Relaxed crystal structures

TbOCl (P4/nmm), relaxed in r2SCAN:
{"group": "P4/nmm", "origin": 2, "cell": {"a": 3.902, "c": 6.69}, "sites": [["Tb", "2c", 0.25, 0.25, 0.1687], ["O", "2a", 0.75, 0.25, 0], ["Cl", "2c", 0.25, 0.25, 0.6294]]}

Tb4Ga2O9 (P21/c), relaxed in r2SCAN:
{"group": "P2_1/c", "cell": {"a": 7.43, "b": 10.642, "c": 11.341, "beta": 108.23}, "sites": [["Tb", "4e", 0.521, 0.1143, 0.7803], ["Tb", "4e", 0.0202, 0.0993, 0.8021], ["Tb", "4e", 0.3406, 0.1258, 0.438], ["Tb", "4e", 0.8359, 0.118, 0.4122], ["Ga", "4e", 0.2091, 0.1755, 0.1245], ["Ga", "4e", 0.6566, 0.1728, 0.1087], ["O", "4e", 0.7893, 0.2394, 0.7482], ["O", "4e", 0.2325, 0.2408, 0.7711], ["O", "4e", 0.2129, 0.0087, 0.1532], ["O", "4e", 0.0675, 0.2356, 0.9743], ["O", "4e", 0.4307, 0.2457, 0.1119], ["O", "4e", 0.6334, 0.2341, 0.955], ["O", "4e", 0.6984, 0.012, 0.166], ["O", "4e", 0.0794, 0.9918, 0.3945], ["O", "4e", 0.5632, 0.0076, 0.3925]]}

Tb5O4F7 (Aem2), relaxed in r2SCAN:
{"group": "Aem2", "cell": {"a": 5.438, "b": 27.79, "c": 5.597}, "sites": [["Tb", "4c", 0.2078, 0.25, 0], ["Tb", "8d", 0.2045, 0.1546, 0.4464], ["Tb", "8d", 0.2244, 0.0577, -0.0045], ["O", "8d", -0.0378, 0.0991, 0.2095], ["O", "8d", 0.9593, 0.2005, 0.226], ["F", "4a", 0, 0, 0.2752], ["F", "4b", 0.5, 0, 0.1186], ["F", "8d", 0.4365, 0.0854, 0.3264], ["F", "8d", 0.4071, 0.1676, 0.0799], ["F", "4c", 0.3956, 0.25, 0.3741]]}

Ba3Tb4O9 (P21), relaxed in r2SCAN:
{"group": "P2_1", "cell": {"a": 10.602, "b": 6.12, "c": 9.242, "beta": 112.55}, "sites": [["Ba", "2a", 0.7559, 0, 0.0278], ["Ba", "2a", 0.1702, -0.0007, 0.2489], ["Ba", "2a", 0.3371, 0.0009, 0.7489], ["Tb", "2a", 0.9076, 0.0023, 0.4697], ["Tb", "2a", 0.5942, -0.0024, 0.5308], ["Tb", "2a", 0.0295, -0.0008, 0.8452], ["Tb", "2a", 0.4658, 0.0009, 0.1536], ["O", "2a", 0.7517, 0.5685, 0.0028], ["O", "2a", 0.0355, 0.711, -0.0023], ["O", "2a", 0.4675, 0.7207, -0.0021], ["O", "2a", 0.418, 0.7896, 0.3323], ["O", "2a", 0.0886, 0.7977, 0.6687], ["O", "2a", 0.9816, 0.7777, 0.3291], ["O", "2a", 0.5193, 0.7678, 0.6653], ["O", "2a", 0.1859, 0.4273, 0.3385], ["O", "2a", 0.3115, 0.439, 0.6755]]}

Tb2O(SeO3)2 (P42/ncm), relaxed in r2SCAN:
{"group": "P4_2/ncm", "origin": 2, "cell": {"a": 10.599, "c": 5.217}, "sites": [["Tb", "8h", 0.8721, 0.1279, 0], ["Se", "8i", 0.128, 0.128, 0.5355], ["O", "4b", 0.75, 0.25, 0.75], ["O", "8i", 0.065, 0.065, 0.8083], ["O", "16j", -0.0025, 0.1793, 0.3735]]}

Tb4Fe2O9 (P21/c), relaxed in r2SCAN:
{"group": "P2_1/c", "cell": {"a": 7.386, "b": 10.676, "c": 11.38, "beta": 108.17}, "sites": [["Tb", "4e", 0.5202, 0.1181, 0.778], ["Tb", "4e", 0.0192, 0.099, 0.8008], ["Tb", "4e", 0.3411, 0.1271, 0.4382], ["Tb", "4e", 0.8312, 0.1127, 0.4052], ["Fe", "4e", 0.2001, 0.1755, 0.121], ["Fe", "4e", 0.6606, 0.1729, 0.1058], ["O", "4e", 0.7846, 0.2361, 0.7466], ["O", "4e", 0.2334, 0.2404, 0.7709], ["O", "4e", 0.2121, 0.0056, 0.148], ["O", "4e", 0.0671, 0.2411, 0.9686], ["O", "4e", 0.4291, 0.2388, 0.1102], ["O", "4e", 0.6284, 0.2409, 0.9507], ["O", "4e", 0.7057, 0.0151, 0.1799], ["O", "4e", 0.0826, 0.9899, 0.3955], ["O", "4e", 0.5597, 0.0017, 0.3926]]}

Tb4Ga2O9 (P21/c), relaxed in r2SCAN:
{"group": "P2_1/n", "cell": {"a": 7.428, "b": 10.813, "c": 10.576, "beta": 89.66}, "sites": [["Tb", "4e", 0.3814, 0.2824, 0.3835], ["Tb", "4e", 0.866, 0.2967, 0.4018], ["Tb", "4e", 0.3789, 0.9386, 0.3684], ["Tb", "4e", 0.8709, 0.9126, 0.3861], ["Ga", "4e", 0.1364, 0.1157, 0.1751], ["Ga", "4e", 0.607, 0.1159, 0.1719], ["O", "4e", 0.6545, 0.2544, 0.2636], ["O", "4e", 0.0936, 0.2638, 0.2594], ["O", "4e", 0.1106, 0.1494, 0.0091], ["O", "4e", 0.0935, 0.9607, 0.2418], ["O", "4e", 0.3719, 0.1129, 0.2334], ["O", "4e", 0.6622, 0.9666, 0.2352], ["O", "4e", 0.6328, 0.1719, 0.0111], ["O", "4e", 0.135, 0.896, 0.507], ["O", "4e", 0.6124, 0.8926, 0.4998]]}

Tb4Ga2O9 (P21/c), relaxed in r2SCAN:
{"group": "P2_1/n", "cell": {"a": 7.402, "b": 10.574, "c": 11.466, "beta": 109.9}, "sites": [["Tb", "4e", 0.5165, 0.3823, 0.2804], ["Tb", "4e", 0.0254, 0.4025, 0.3007], ["Tb", "4e", 0.35, 0.3686, 0.942], ["Tb", "4e", 0.8242, 0.3855, 0.9078], ["Ga", "4e", 0.1943, 0.175, 0.1101], ["Ga", "4e", 0.6749, 0.1695, 0.1208], ["O", "4e", 0.7902, 0.2554, 0.2678], ["O", "4e", 0.2139, 0.2683, 0.2483], ["O", "4e", 0.1996, 0.0184, 0.1772], ["O", "4e", 0.0722, 0.2391, 0.9559], ["O", "4e", 0.4348, 0.2312, 0.1139], ["O", "4e", 0.6563, 0.2362, 0.9714], ["O", "4e", 0.7089, 1.0004, 0.1398], ["O", "4e", 0.0844, 0.5054, 0.8951], ["O", "4e", 0.5561, 0.4989, 0.8917]]}
